Relaxed structures from a DFT study of interstitial H near the interface of amorphous HfO2 on amorphous In3GaZn2O8

They can include metastable forms and reference structures, such as a clean host or a free molecule. Learned potentials proposed many of the starting structures, and made any amorphous part.

A periodic cell (Ga10HHf40In30O160Zn20, charge +1), relaxed in r2SCAN:
261
Lattice="11 0 0 0 11 0 0 0 26.6804" pbc="T T T"
O 4.34 5.745 0.331
In 1.725 9.254 0.272
O 5.076 0.007 0.513
Ga 0.836 4.087 0.749
O 3.475 8.262 0.726
O 10.502 5.392 0.904
In 9.626 1.835 0.959
Zn 5.065 1.874 1.085
O 0.406 7.782 1.129
O 7.002 5.299 1.427
Zn 6.902 7.385 1.427
O 7.413 9.658 1.484
O 8.85 7.34 1.578
In 9.608 9.387 1.795
O 0.58 2.614 1.914
O 0.693 10.214 1.903
In 1.874 0.955 1.989
O 1.938 5.055 1.984
In 4.862 9.506 1.961
In 3.655 6.507 2.116
Zn 7.214 0.417 2.286
In 8.881 5.26 2.336
O 3.567 2.158 2.415
Ga 0.731 6.456 2.412
O 9.227 0.404 2.478
O 6.421 2.271 2.509
Zn 5.923 4.116 2.457
O 9.138 3.195 2.759
O 5.385 7.608 2.762
O 3.124 10.409 2.926
Zn 3.023 3.798 3.288
O 2.112 7.34 3.302
O 4.596 5.017 3.467
O 5.777 10.707 3.543
O 10.503 5.912 3.665
In 1.531 9.251 3.702
Zn 4.238 0.859 3.824
O 10.258 9.079 3.889
Zn 7.747 2.434 3.964
In 10.987 3.381 3.98
O 7.885 5.615 4.237
O 0.681 1.267 4.252
In 9.936 0.119 4.506
In 5.768 6.573 4.66
In 9.234 7.368 4.67
O 1.851 3.931 4.784
O 7.998 0.685 4.94
O 7.28 8.089 4.884
In 6.632 9.939 5.317
O 3.479 1.331 5.479
O 9.779 3.64 5.637
O 7.039 3.093 5.671
O 3.832 6.903 5.667
O 1.85 9.31 5.759
Ga 8.08 4.644 5.853
In 1.525 1.146 6.214
In 2.598 5.259 6.2
O 4.742 9.699 6.338
O 6.31 5.503 6.362
O 10.651 0.022 6.508
Ga 3.352 8.459 6.513
O 9.905 7.915 6.556
Ga 4.241 0.403 6.886
In 7.619 1.429 6.946
Zn 5.484 3.588 6.851
Zn 0.317 9.159 6.967
O 7.458 10.352 7.204
O 5.554 1.564 7.389
O 3.811 4.227 7.486
O 8.812 5.292 7.456
O 1.004 5.513 7.463
In 10.568 3.96 7.659
O 2.724 0.299 7.907
O 0.834 2.236 7.91
Ga 9.157 7.026 7.939
O 9.066 2.313 8.084
Zn 6.361 6.048 8.169
O 2.837 8.079 8.251
In 10.294 0.562 8.54
O 7.544 7.527 8.749
O 6.323 4.073 8.803
O 0.487 9.752 8.857
Zn 1.476 6.703 8.952
In 7.017 9.633 9.07
Zn 2.131 1.914 9.317
O 10.426 7.001 9.291
Zn 5.409 1.294 9.378
In 4.301 4.46 9.532
In 2.63 9.775 9.508
O 4.964 10.363 9.587
O 7.267 1.214 9.706
O 9.038 10.006 9.719
O 3.978 2.429 9.845
In 8.006 3.342 9.76
O 10.038 4.216 9.803
O 5.262 6.429 9.82
O 2.643 5.636 10.231
Ga 10.504 8.773 10.235
O 10.415 1.181 10.504
O 1.377 8.03 10.691
O 2.318 0.426 10.76
Ga 9.797 5.873 10.782
In 7.006 7.03 10.99
In 3.752 7.191 11.106
In 8.508 0.536 11.221
O 1.653 2.941 11.175
O 7.996 5.22 11.184
O 6.649 9.066 11.152
O 9.158 7.623 11.323
Ga 5.165 10.113 11.535
In 10.608 3.005 11.589
O 3.571 9.149 11.646
Zn 0.72 0.342 11.778
O 8.508 2.651 11.794
In 3.562 1.903 11.86
O 4.057 4.051 12.079
In 2.03 4.771 12.1
O 10.79 9.655 12.055
O 5.453 0.861 12.237
O 10.87 5.213 12.184
O 5.404 6.734 12.543
In 1.355 8.333 12.773
Zn 8.04 4.173 12.919
O 8.06 10.652 13.012
In 9.136 8.752 13.089
O 10.909 1.461 13.155
O 2.591 6.575 13.181
Ga 4.985 5.073 13.251
O 2.852 1.149 13.698
O 5.274 9.829 13.726
O 6.372 4.026 13.809
O 10.726 7.488 13.871
O 1.246 3.924 13.97
Zn 5.877 7.991 13.998
O 7.735 7.678 14.083
Hf 6.441 0.362 14.166
Zn 3.418 10.344 14.342
O 9.196 4.567 14.42
Hf 10.976 5.572 14.38
H 4.182 1.86 14.471
O 2.265 8.776 14.645
Zn 9.846 0.687 14.701
Hf 1.213 2.038 14.708
O 5.025 1.891 15.01
O 4.318 5.297 14.995
Hf 3.133 6.999 15.339
O 8.14 0.38 15.377
O 0.554 10.949 15.374
Zn 8.322 6.738 15.595
O 10.454 2.418 15.666
O 4.898 7.985 15.685
Hf 5.829 3.972 15.8
O 1.49 5.917 15.832
O 5.925 10.871 16.214
O 2.476 2.358 16.274
O 7.442 2.764 16.294
O 10.001 5.942 16.258
O 3.153 10.692 16.293
Hf 9.248 3.835 16.428
O 6.917 5.502 16.386
Hf 1.383 9.737 16.702
Hf 4.331 1.149 16.99
O 7.643 7.967 17.05
Hf 5.816 8.97 17.2
Hf 7.787 0.894 17.303
O 4.72 3.332 17.334
O 2.498 7.85 17.27
O 10.802 8.301 17.369
O 0.123 4.112 17.593
Hf 0.649 6.431 17.657
O 9.494 10.701 17.659
Hf 1.988 3.321 17.935
O 9.223 2.105 18.221
O 8.592 4.657 18.187
Hf 9.05 8.826 18.342
O 5.976 1.285 18.385
Hf 7.078 6.06 18.368
O 5.319 7.46 18.444
O 4.492 9.992 18.498
O 7.237 10.04 18.529
O 1.299 10.692 18.48
O 3.36 1.903 18.723
O 2.184 5.189 18.714
O 0.882 2.148 19.142
Hf 10.478 0.584 19.241
O 5.935 4.868 19.322
Hf 10.021 3.699 19.435
Hf 3.607 8.194 19.397
Hf 5.254 3.032 19.473
O 10.674 5.892 19.49
O 8.349 7.215 19.5
O 1.492 7.743 19.739
O 10.015 9.509 19.999
Hf 2.495 0.698 20.139
Hf 5.918 10.738 20.058
O 6.832 2.501 20.536
Hf 1.524 5.799 20.64
O 3.625 6.608 20.648
O 9.806 1.965 20.698
O 8.682 4.538 20.706
O 2.713 9.731 20.746
O 4.523 1.059 20.758
O 5.071 9.068 20.896
O 0.623 0.205 21.019
O 0.46 4.019 21.038
O 4.268 3.715 21.141
Hf 9.298 6.364 21.152
Hf 0.699 9.09 21.206
O 7.345 10.684 21.403
O 2.285 1.952 21.744
O 0.106 6.999 21.877
Hf 7.512 3.52 22.036
Hf 0.29 2.168 22.101
O 8.039 7.625 22.102
Hf 4.393 5.515 22.218
O 6.405 5.223 22.39
O 2.258 5.654 22.529
Hf 3.907 9.149 22.609
Hf 4.155 2.173 22.667
Hf 8.213 9.54 22.681
O 1.966 8.579 22.828
O 10.228 9.408 22.803
O 4.188 0.049 23.124
O 8.85 5.353 23.073
O 6.199 2.381 23.264
O 8.932 2.612 23.282
O 4.806 7.382 23.271
O 4.038 4.075 23.627
O 0.597 0.69 23.73
O 0.452 3.273 23.823
Hf 7.258 6.599 23.813
Hf 1.356 6.879 23.835
O 7.271 8.658 24.271
O 8.624 10.926 24.259
O 3.224 1.857 24.571
Hf 9.735 4.217 24.558
Hf 7.535 1.706 24.685
Hf 10.514 10.257 24.704
O 6.138 0.197 24.921
O 10.935 5.92 24.903
O 3.753 9.207 24.86
O 5.761 5.803 25.006
O 2.807 6.31 25.05
O 0.59 8.51 25.245
Hf 4.13 0.13 25.269
Hf 1.179 1.902 25.276
O 8.044 3.518 25.483
O 8.414 6.266 25.485
Hf 3.862 4.315 25.602
Hf 4.488 7.386 25.603
Hf 7.279 9.9 26.088
O 10.85 0.571 26.211
O 10.6 3.123 26.2
O 9.288 9.155 26.221
O 2.17 3.517 26.289
Zn 6.758 4.683 26.307
O 5.296 3.149 26.357
Hf 10.032 7.119 26.359
O 2.388 0.315 26.511
O 7.932 0.969 26.643
O 6.045 8.292 26.564

A periodic cell (Ga10HHf40In30O160Zn20, charge -1), relaxed in r2SCAN:
261
Lattice="11 0 0 0 11 0 0 0 26.6804" pbc="T T T"
O 4.349 5.729 0.327
In 1.727 9.242 0.266
O 5.057 0.012 0.522
Ga 0.846 4.078 0.746
O 3.477 8.252 0.724
O 10.511 5.385 0.916
In 9.627 1.832 0.96
Zn 5.063 1.877 1.091
O 0.406 7.779 1.13
O 7.006 5.296 1.433
Zn 6.908 7.386 1.423
O 7.415 9.646 1.475
O 8.855 7.335 1.586
In 9.611 9.382 1.798
O 0.585 2.609 1.919
O 0.7 10.206 1.903
In 1.877 0.947 1.998
O 1.943 5.047 1.985
In 4.862 9.502 1.957
In 3.659 6.498 2.106
Zn 7.22 0.42 2.26
In 8.884 5.258 2.348
O 3.566 2.156 2.421
Ga 0.733 6.45 2.409
O 9.231 0.399 2.484
O 6.427 2.275 2.516
Zn 5.932 4.118 2.47
O 9.138 3.191 2.765
O 5.384 7.604 2.753
O 3.126 10.402 2.937
Zn 3.029 3.793 3.306
O 2.117 7.335 3.292
O 4.598 5.018 3.47
O 5.787 10.711 3.527
O 10.506 5.922 3.668
In 1.531 9.242 3.71
Zn 4.246 0.851 3.834
O 10.259 9.083 3.89
Zn 7.744 2.432 3.99
In 10.993 3.381 3.984
O 7.882 5.619 4.239
O 0.685 1.27 4.255
In 9.935 0.121 4.526
In 5.767 6.589 4.663
In 9.234 7.372 4.679
O 1.854 3.949 4.794
O 7.28 8.108 4.844
O 8.002 0.699 4.962
In 6.633 9.952 5.316
O 3.496 1.352 5.478
O 9.79 3.678 5.629
O 7.045 3.099 5.698
O 3.837 6.929 5.665
O 1.835 9.284 5.76
Ga 8.071 4.657 5.867
In 1.537 1.173 6.223
In 2.608 5.286 6.214
O 4.731 9.722 6.311
O 6.307 5.53 6.366
O 10.665 0.04 6.517
Ga 3.35 8.477 6.533
O 9.882 7.944 6.557
Ga 4.249 0.42 6.907
Zn 5.481 3.596 6.884
In 7.604 1.421 7.009
Zn 0.316 9.163 6.992
O 7.448 10.341 7.195
O 5.541 1.587 7.42
O 8.813 5.323 7.449
O 3.812 4.262 7.505
O 1.009 5.576 7.454
In 10.594 4.006 7.644
O 2.708 0.303 7.873
O 0.863 2.286 7.902
Ga 9.121 7.068 7.95
O 9.096 2.347 8.06
Zn 6.323 6.092 8.178
O 2.843 8.097 8.267
In 10.323 0.579 8.556
O 7.513 7.569 8.745
O 6.313 4.1 8.78
O 0.501 9.761 8.861
Zn 1.454 6.731 8.995
In 7.002 9.693 9.096
Zn 2.131 1.955 9.348
O 10.394 7.049 9.285
Zn 5.404 1.32 9.466
In 2.639 9.815 9.518
O 7.286 1.165 9.606
In 4.288 4.479 9.572
O 4.931 10.388 9.566
In 8.034 3.432 9.673
O 9.052 10.031 9.715
O 10.072 4.296 9.757
O 5.26 6.43 9.836
O 3.978 2.466 9.885
O 2.627 5.648 10.259
Ga 10.508 8.815 10.274
O 10.449 1.197 10.502
O 2.298 0.479 10.717
O 1.32 8.002 10.713
Ga 9.795 5.946 10.793
In 7.007 7.084 11.033
O 8.006 5.283 11.148
In 3.738 7.214 11.097
O 6.594 9.099 11.137
In 8.51 0.589 11.203
O 1.668 2.988 11.169
O 9.167 7.698 11.359
In 10.623 3.066 11.507
O 8.507 2.734 11.613
O 3.511 9.174 11.592
Ga 5.12 10.154 11.578
Zn 0.774 0.41 11.883
In 3.539 1.934 11.947
O 5.414 0.931 12.148
O 4.045 4.094 12.127
O 10.842 9.708 12.091
In 2.021 4.785 12.168
O 10.861 5.252 12.172
O 5.369 6.824 12.542
In 1.357 8.345 12.801
Zn 8.004 4.117 12.883
O 8.055 10.664 12.969
O 10.732 1.585 13.111
O 2.617 6.603 13.205
In 9.171 8.841 13.151
Ga 4.931 5.184 13.286
O 2.496 0.966 13.525
O 5.198 9.93 13.646
H 7.651 2.053 13.787
O 6.375 4.236 13.811
O 10.725 7.498 13.884
O 1.162 3.913 13.982
Zn 5.869 8.135 13.96
O 7.714 7.738 14.057
Hf 6.454 0.472 14.242
Zn 9.156 1.449 14.281
Zn 3.378 10.406 14.336
O 9.132 4.649 14.404
Hf 10.95 5.559 14.383
Hf 1.036 1.897 14.749
O 2.241 8.784 14.706
O 5.164 1.94 15.081
O 4.302 5.316 15.051
O 8.143 0.243 15.445
Hf 3.142 7.009 15.38
O 0.577 0.011 15.472
Zn 8.264 6.702 15.515
O 10.264 2.465 15.62
Hf 5.804 3.871 15.744
O 4.915 8.005 15.663
O 1.476 5.937 15.838
O 2.397 2.359 16.215
O 5.88 10.8 16.218
O 9.977 5.958 16.282
O 3.173 10.696 16.315
O 7.448 2.743 16.396
O 7.031 5.371 16.394
Hf 9.162 3.921 16.457
Hf 1.385 9.755 16.678
Hf 4.359 1.207 16.848
O 7.646 7.918 17.053
Hf 5.829 8.949 17.197
Hf 7.821 0.86 17.308
O 4.64 3.41 17.343
O 2.562 7.805 17.332
O 10.832 8.277 17.388
O 0.12 4.088 17.582
Hf 0.638 6.394 17.653
O 9.522 10.651 17.706
Hf 2.018 3.298 17.897
O 5.952 1.264 18.34
O 9.246 2.046 18.286
O 8.612 4.626 18.28
Hf 7.068 6.025 18.347
Hf 9.066 8.782 18.332
O 5.322 7.379 18.417
O 7.248 10.009 18.529
O 1.322 10.651 18.513
O 4.514 9.881 18.555
O 3.365 1.874 18.68
O 2.177 5.171 18.715
O 0.896 2.122 19.127
Hf 10.498 0.544 19.253
O 5.973 4.816 19.349
Hf 3.595 8.128 19.33
Hf 5.244 2.99 19.433
Hf 10.062 3.644 19.438
O 10.682 5.854 19.516
O 8.345 7.167 19.498
O 1.486 7.705 19.757
O 10.019 9.442 20.023
Hf 5.932 10.703 20.043
Hf 2.521 0.647 20.088
O 6.829 2.443 20.521
Hf 1.534 5.762 20.635
O 3.637 6.572 20.644
O 4.533 1.029 20.736
O 9.843 1.919 20.739
O 2.749 9.679 20.739
O 8.759 4.472 20.779
O 0.661 0.161 21.026
O 0.514 3.971 21.043
O 5.142 9.051 20.952
O 4.287 3.679 21.136
Hf 9.304 6.334 21.14
Hf 0.72 9.055 21.197
O 7.383 10.683 21.382
O 2.316 1.907 21.719
O 0.106 6.961 21.899
Hf 7.494 3.475 22.006
Hf 0.341 2.131 22.087
O 8.043 7.608 22.097
Hf 4.405 5.484 22.197
O 6.42 5.2 22.381
O 2.274 5.63 22.534
Hf 4.16 2.14 22.647
Hf 3.928 9.126 22.581
Hf 8.224 9.524 22.659
O 1.977 8.548 22.83
O 10.235 9.392 22.814
O 4.2 0.026 23.123
O 8.86 5.368 23.11
O 6.194 2.352 23.273
O 8.897 2.604 23.301
O 4.809 7.351 23.283
O 4.045 4.049 23.618
O 0.62 0.661 23.741
O 0.445 3.24 23.822
Hf 7.263 6.587 23.804
Hf 1.357 6.855 23.821
O 7.278 8.649 24.263
O 8.62 10.914 24.265
Hf 9.734 4.192 24.547
O 3.223 1.835 24.564
Hf 7.529 1.702 24.695
Hf 10.514 10.242 24.699
O 6.138 0.181 24.933
O 10.936 5.899 24.912
O 3.753 9.191 24.865
O 5.765 5.777 25.002
O 2.807 6.289 25.055
O 0.589 8.494 25.246
Hf 4.13 0.113 25.263
Hf 1.183 1.885 25.281
O 8.064 3.501 25.52
O 8.398 6.279 25.509
Hf 3.875 4.3 25.589
Hf 4.49 7.369 25.586
Hf 7.289 9.879 26.074
O 10.843 0.564 26.212
O 10.614 3.118 26.207
O 9.296 9.144 26.225
O 5.309 3.132 26.347
O 2.183 3.502 26.29
Zn 6.771 4.685 26.31
Hf 10.035 7.104 26.357
O 2.384 0.304 26.511
O 6.045 8.281 26.555
O 7.929 0.953 26.658

A periodic cell (Ga10HHf40In30O160Zn20, charge -1), relaxed in r2SCAN:
261
Lattice="11 0 0 0 11 0 0 0 26.6804" pbc="T T T"
O 4.356 5.736 0.32
In 1.731 9.253 0.263
O 5.068 0.005 0.516
Ga 0.847 4.079 0.742
O 3.48 8.26 0.726
O 10.519 5.393 0.906
In 9.626 1.832 0.953
Zn 5.081 1.873 1.081
O 0.41 7.784 1.123
O 7.009 5.295 1.431
Zn 6.914 7.389 1.421
O 7.422 9.652 1.481
O 8.861 7.339 1.582
In 9.627 9.385 1.795
O 0.595 2.611 1.916
O 0.718 10.204 1.913
In 1.886 0.948 2.009
O 1.952 5.045 1.979
In 4.869 9.505 1.964
In 3.67 6.497 2.1
Zn 7.23 0.403 2.303
In 8.896 5.259 2.331
O 3.581 2.155 2.42
Ga 0.745 6.453 2.4
O 9.245 0.399 2.483
O 6.435 2.264 2.514
Zn 5.947 4.111 2.478
O 9.151 3.192 2.749
O 5.391 7.605 2.756
O 3.139 10.405 2.952
Zn 3.039 3.796 3.301
O 2.131 7.331 3.285
O 4.608 5.019 3.465
O 5.797 10.698 3.557
O 10.526 5.908 3.661
In 1.558 9.233 3.732
Zn 4.266 0.859 3.835
O 10.283 9.078 3.887
Zn 7.775 2.424 3.969
In 0.006 3.385 3.98
O 7.909 5.622 4.217
O 0.706 1.264 4.252
In 9.961 0.113 4.524
In 5.772 6.594 4.66
In 9.252 7.365 4.672
O 1.869 3.936 4.798
O 8.023 0.681 4.95
O 7.298 8.104 4.853
In 6.656 9.942 5.354
O 3.505 1.348 5.481
O 9.796 3.628 5.629
O 7.063 3.091 5.661
O 3.852 6.908 5.704
Ga 8.095 4.649 5.838
O 1.863 9.214 5.789
In 1.546 1.187 6.228
In 2.625 5.254 6.237
O 6.345 5.515 6.328
O 4.756 9.692 6.343
O 10.682 0.042 6.522
O 9.921 7.947 6.54
Ga 3.379 8.446 6.594
Ga 4.258 0.403 6.897
Zn 5.516 3.58 6.856
In 7.643 1.435 6.971
Zn 0.33 9.179 6.991
O 7.489 10.356 7.231
O 5.583 1.548 7.383
O 8.859 5.336 7.4
O 3.868 4.257 7.499
O 1.028 5.517 7.491
In 10.564 3.978 7.678
O 2.704 0.227 7.829
O 0.851 2.267 7.91
Ga 9.169 7.067 7.93
O 9.091 2.323 8.092
Zn 6.413 6.066 8.136
O 2.906 8.065 8.367
In 10.311 0.578 8.579
O 6.413 4.074 8.712
O 7.571 7.565 8.719
O 0.495 9.748 8.876
Zn 1.446 6.664 9.028
In 7.049 9.636 9.12
O 10.427 7.024 9.281
Zn 5.436 1.281 9.413
Zn 2.056 1.981 9.385
In 2.624 9.86 9.513
In 4.411 4.384 9.566
O 5.001 10.346 9.586
O 7.296 1.239 9.742
O 3.919 2.334 9.701
O 5.329 6.449 9.728
In 8.011 3.361 9.799
O 10.045 4.248 9.808
O 9.058 10.059 9.755
O 2.691 5.604 10.288
Ga 10.509 8.792 10.28
O 10.47 1.259 10.519
O 2.295 0.485 10.739
Ga 9.796 5.919 10.787
In 3.767 7.295 10.801
O 1.327 7.968 10.756
In 6.943 7.005 11.084
O 1.718 3.021 11.236
O 8.005 5.256 11.177
O 6.624 9.036 11.189
In 8.573 0.607 11.277
O 9.149 7.667 11.31
O 4.775 3.879 11.575
O 3.527 9.16 11.569
Ga 5.149 10.11 11.583
In 10.643 3.078 11.657
O 8.532 2.718 11.817
Zn 0.779 0.391 11.873
In 3.651 2 11.862
O 10.78 9.707 12.059
O 5.449 0.866 12.218
In 2.059 4.838 12.187
O 10.882 5.284 12.173
O 5.144 6.71 12.491
In 1.292 8.369 12.834
Zn 8.037 4.236 12.938
O 8.041 10.7 13.033
Ga 4.861 4.933 13.108
In 9.044 8.797 13.077
O 10.788 1.479 13.159
H 3.366 4.179 13.388
O 2.622 1.07 13.532
O 2.159 6.529 13.499
O 5.183 9.845 13.674
O 6.382 4.197 13.826
O 7.602 7.612 13.941
O 10.596 7.61 13.945
Zn 5.73 7.958 13.945
O 1.028 3.899 13.99
Hf 6.332 0.425 14.211
Zn 3.356 10.423 14.322
O 9.202 4.694 14.424
Hf 0.031 5.688 14.413
Zn 9.748 0.722 14.696
Hf 1.151 2.03 14.695
O 2.233 8.828 14.707
O 5.205 1.977 15.071
O 4.375 5.411 15.077
O 8.046 0.432 15.396
Hf 3.107 6.965 15.392
O 0.468 10.967 15.382
Zn 8.274 6.724 15.483
O 10.369 2.41 15.694
O 4.849 8.043 15.678
Hf 5.798 3.983 15.754
O 1.5 5.854 15.968
O 2.443 2.437 16.214
O 5.818 10.8 16.18
O 10.005 6.014 16.288
O 3.093 10.793 16.293
O 7.481 2.839 16.379
Hf 9.245 3.913 16.409
O 6.989 5.476 16.39
Hf 1.368 9.765 16.651
Hf 4.337 1.271 16.822
O 7.643 7.984 17
Hf 5.801 8.961 17.179
Hf 7.776 0.964 17.314
O 4.655 3.436 17.347
O 2.505 7.857 17.333
O 10.806 8.333 17.382
O 0.102 4.115 17.617
O 9.478 10.714 17.646
Hf 0.616 6.457 17.705
Hf 1.989 3.347 17.908
O 8.616 4.657 18.229
O 5.929 1.303 18.313
O 9.203 2.077 18.307
Hf 7.079 6.044 18.342
Hf 9.029 8.842 18.305
O 5.308 7.408 18.42
O 4.482 9.909 18.536
O 7.22 10.057 18.517
O 1.286 10.688 18.478
O 3.342 1.916 18.672
O 2.172 5.187 18.76
O 0.874 2.148 19.131
Hf 10.469 0.573 19.236
Hf 3.58 8.155 19.328
Hf 5.224 3.027 19.425
Hf 10.027 3.68 19.439
O 5.977 4.844 19.35
O 10.662 5.876 19.532
O 8.349 7.217 19.476
O 1.453 7.719 19.745
O 9.999 9.503 19.992
Hf 5.902 10.72 20.029
Hf 2.495 0.677 20.065
O 6.808 2.456 20.506
O 4.509 1.052 20.719
O 9.816 1.944 20.737
Hf 1.513 5.783 20.658
O 3.612 6.615 20.666
O 2.717 9.703 20.72
O 8.705 4.518 20.751
O 5.107 9.067 20.928
O 0.64 0.189 21.009
O 4.272 3.707 21.131
O 0.477 3.998 21.057
Hf 9.285 6.365 21.137
Hf 0.695 9.085 21.184
O 7.337 10.691 21.387
O 2.298 1.929 21.707
O 0.087 6.988 21.903
Hf 7.477 3.486 21.993
Hf 0.321 2.15 22.079
O 8.016 7.631 22.089
Hf 4.395 5.505 22.199
O 6.408 5.212 22.384
O 2.261 5.643 22.548
Hf 4.143 2.154 22.635
Hf 3.907 9.139 22.569
Hf 8.198 9.546 22.662
O 1.957 8.572 22.818
O 10.212 9.414 22.797
O 4.19 0.035 23.112
O 8.857 5.388 23.1
O 6.18 2.365 23.262
O 8.883 2.624 23.291
O 4.799 7.374 23.281
O 4.035 4.062 23.615
O 0.608 0.671 23.733
O 0.432 3.248 23.821
Hf 7.26 6.599 23.802
Hf 1.35 6.879 23.826
O 7.271 8.661 24.269
O 8.611 10.933 24.259
Hf 9.726 4.207 24.541
O 3.212 1.841 24.552
Hf 7.516 1.718 24.688
Hf 10.504 10.253 24.69
O 6.131 0.193 24.925
O 10.931 5.912 24.905
O 3.739 9.204 24.863
O 5.761 5.792 24.995
O 2.801 6.311 25.061
O 0.583 8.508 25.242
Hf 4.125 0.124 25.255
Hf 1.177 1.892 25.274
O 8.056 3.515 25.514
O 8.397 6.284 25.505
Hf 3.872 4.311 25.585
Hf 4.488 7.385 25.583
Hf 7.281 9.898 26.082
O 10.844 0.565 26.209
O 10.608 3.123 26.204
O 9.289 9.154 26.222
O 5.304 3.133 26.337
O 2.179 3.511 26.278
Zn 6.761 4.695 26.306
Hf 10.033 7.116 26.352
O 2.389 0.317 26.513
O 7.928 0.964 26.647
O 6.044 8.289 26.561
